Relaxed structures: P42/mnm GeO2(100) on Pmn21 Te2SO7(010)

3 cells of GeO2(100) on 1 of Te2SO7(010), with [010] along [001]; the film is strained by +4.5% and +2.3% in the plane and −3.2% along its normal. The learned potential PET-MAD placed the film on the substrate, for up to three pairs of terminations. DFT then relaxed up to 6 Å on each side of the interface, with the rest of the substrate held and the rest of the film rigid, and the same atoms of each slab alone.

The strained slab of P42/mnm GeO2(100) alone (24 Ge and 48 O atoms), relaxed in r2SCAN+rVV10:
72
Lattice="4.5979 0 0 0 8.8242 0 0 0 30.24" pbc="T T F"
O 4.161 1.574 6.721
O 4.16 4.516 6.721
O 4.161 7.458 6.721
Ge 3.677 0.104 7.689
Ge 3.677 3.045 7.688
Ge 3.677 5.987 7.688
O 2.597 1.575 8.489
O 2.596 4.516 8.488
O 2.598 7.457 8.49
O 0.403 0.104 8.958
O 0.403 3.046 8.959
O 0.404 5.987 8.957
Ge 1.288 1.576 9.811
Ge 1.288 4.517 9.811
Ge 1.288 7.457 9.81
O 2.119 0.105 10.681
O 2.119 3.046 10.683
O 2.12 5.988 10.682
O 4.416 1.575 11.056
O 4.418 4.516 11.058
O 4.416 7.457 11.054
Ge 3.579 0.103 11.929
Ge 3.579 3.044 11.929
Ge 3.579 5.986 11.929
O 2.737 1.577 12.801
O 2.737 4.519 12.801
O 2.737 7.46 12.801
O 0.439 0.108 13.185
O 0.439 3.049 13.185
O 0.439 5.991 13.185
Ge 1.28 1.573 14.058
Ge 1.28 4.514 14.058
Ge 1.28 7.456 14.058
O 2.121 0.1 14.93
O 2.121 3.041 14.93
O 2.121 5.983 14.93
O 4.42 1.571 15.314
O 4.42 4.513 15.314
O 4.42 7.454 15.314
Ge 3.579 0.103 16.186
Ge 3.579 3.044 16.186
Ge 3.579 5.986 16.186
O 2.737 1.577 17.058
O 2.737 4.519 17.058
O 2.737 7.46 17.058
O 0.439 0.108 17.442
O 0.439 3.049 17.442
O 0.439 5.991 17.442
Ge 1.28 1.573 18.314
Ge 1.28 4.514 18.314
Ge 1.28 7.456 18.314
O 2.115 0.104 19.192
O 2.115 3.045 19.192
O 2.115 5.986 19.192
O 4.414 1.575 19.566
O 4.414 4.517 19.566
O 4.414 7.458 19.566
Ge 3.585 0.103 20.438
Ge 3.585 3.045 20.438
Ge 3.585 5.986 20.438
O 2.698 1.574 21.294
O 2.698 4.515 21.294
O 2.698 7.457 21.294
O 0.294 0.105 21.764
O 0.294 3.046 21.764
O 0.294 5.987 21.764
Ge 1.373 1.571 22.565
Ge 1.373 4.512 22.565
Ge 1.373 7.454 22.565
O 1.853 0.1 23.537
O 1.853 3.041 23.537
O 1.853 5.983 23.537
